Relaxed structures from a DFT study of the aqueous cleavage of the In-O bond of InF2(H2O)-OIn(OH)2(H2O) (a cluster model of In2O3) by HCl; 3 further explicit waters, its parts already together

They can include metastable forms and fragments. Learned potentials proposed many of the starting structures.

The reactants' complex (1 Cl, 2 F, 13 H, 2 In and 8 O atoms, singlet), relaxed in B3LYP-D4 in a continuum of water:
26
pbc="F F F"
O 0.377 -0.756 -2.48
In 0.522 1.123 -1.607
O 0.883 2.965 -2.406
O 2.672 0.61 -1.006
O 0.086 0.882 0.468
In 0.195 -1.067 1.377
O -1.707 1.375 -1.999
F 2.185 -1.235 0.739
F 0.227 -2.806 2.457
Cl -3.484 -0.789 -0.674
O -0.579 -2.052 -0.468
O 0.786 0.004 3.292
O -1.951 -0.695 2
H 1.253 -1.068 -2.754
H 1.837 3.14 -2.399
H 2.595 -0.106 -0.309
H 3.135 1.351 -0.583
H -2.06 2.239 -1.728
H -0.749 1.319 0.7
H -2.283 0.696 -1.553
H -1.538 -1.84 -0.571
H -0.153 -1.625 -1.295
H 1.173 0.883 3.135
H 1.434 -0.474 3.838
H -2.298 -1.362 2.616
H -2.557 -0.71 1.21

The products' complex (1 Cl, 2 F, 13 H, 2 In and 8 O atoms, singlet), relaxed in B3LYP-D4 in a continuum of water:
26
pbc="F F F"
O -2.715 2.48 -1.403
In -1.4 1.488 -0.204
O 0.543 1.485 -0.944
O -1.214 1.88 1.819
O -1.936 -0.608 -0.245
In 1.019 -1.405 1.716
O 2.074 -0.091 0.331
F -1.018 -1.709 1.922
F 1.051 -2.839 0.212
Cl 2.506 -2.412 3.305
O -0.472 -2.04 -1.845
O 0.601 0.437 2.849
O 0.813 -0.015 -3.174
H -3.536 2.642 -0.913
H 0.904 2.383 -1.005
H -2.062 1.789 2.281
H -0.152 1.027 2.444
H 1.463 0.577 -0.171
H -1.408 -1.144 -0.932
H 2.546 -0.59 -0.356
H 0.146 -2.385 -1.157
H 0.053 -1.386 -2.371
H 1.379 1.011 2.945
H -1.703 -1.037 0.626
H 1.76 -0.144 -3.329
H 0.757 0.604 -2.399

An intermediate (1 Cl, 2 F, 13 H, 2 In and 8 O atoms, singlet), relaxed in B3LYP-D4 in a continuum of water:
26
pbc="F F F"
O 1.547 2.483 -2.462
In 0.776 1.043 -1.239
O 0.809 -1.036 -1.42
O -1.273 1.02 -2.338
O -0.321 1.229 0.552
In -0.125 -0.062 2.294
O 2.622 1.126 0.064
F 0.059 -1.453 3.818
F 1.846 0.707 2.471
Cl -1.297 1.586 3.722
O -1.83 -1.394 -1.146
O -2.039 -1.021 1.513
O 0.853 -1.718 1.076
H 0.942 2.622 -3.207
H 1.472 -1.375 -2.04
H -1.837 1.784 -2.13
H -1.748 0.224 -1.997
H 2.383 0.998 1.034
H -1.252 1.427 0.371
H 3.101 1.968 0.004
H -2.274 -2.155 -1.551
H -0.859 -1.499 -1.333
H -2.241 -1.867 1.945
H -1.99 -1.216 0.534
H 1.756 -1.901 1.379
H 0.92 -1.52 0.085

An intermediate (1 Cl, 2 F, 13 H, 2 In and 8 O atoms, singlet), relaxed in B3LYP-D4 in a continuum of water:
26
pbc="F F F"
O -2.948 2.223 -0.708
In -1.08 1.908 0.022
O 0.679 2.617 -0.782
O -0.756 1.895 2.055
O -0.599 -0.254 -0.273
In 1.506 -1.102 0.543
O 2.348 0.7 -0.439
F 0.336 -2.597 1.418
F 1.593 -2.105 -1.293
Cl 3.673 -1.866 1.4
O -0.25 -0.953 -2.743
O 1.103 0.159 2.32
O -2.14 -1.839 1.074
H -2.888 2.422 -1.656
H 0.568 2.858 -1.715
H -1.561 1.665 2.546
H 0.342 0.849 2.252
H 1.695 1.47 -0.629
H -0.601 -0.487 -1.265
H 2.785 0.492 -1.281
H -0.899 -1.573 -3.109
H 0.49 -1.512 -2.395
H 1.885 0.648 2.623
H -1.312 -0.834 0.165
H -2.667 -2.471 0.561
H -1.303 -2.316 1.309

A reactant or product on its own (1 Cl, 2 F, 2 H, 1 In and 1 O atoms, singlet), relaxed in B3LYP-D4 in a continuum of water:
7
pbc="F F F"
O 0.027 -0.345 -1.306
In -0.113 0.061 0.844
F 0.554 1.95 0.993
F 1.292 -1.208 1.51
Cl -2.363 -0.288 1.462
H 0.93 -0.528 -1.625
H -0.327 0.36 -1.878
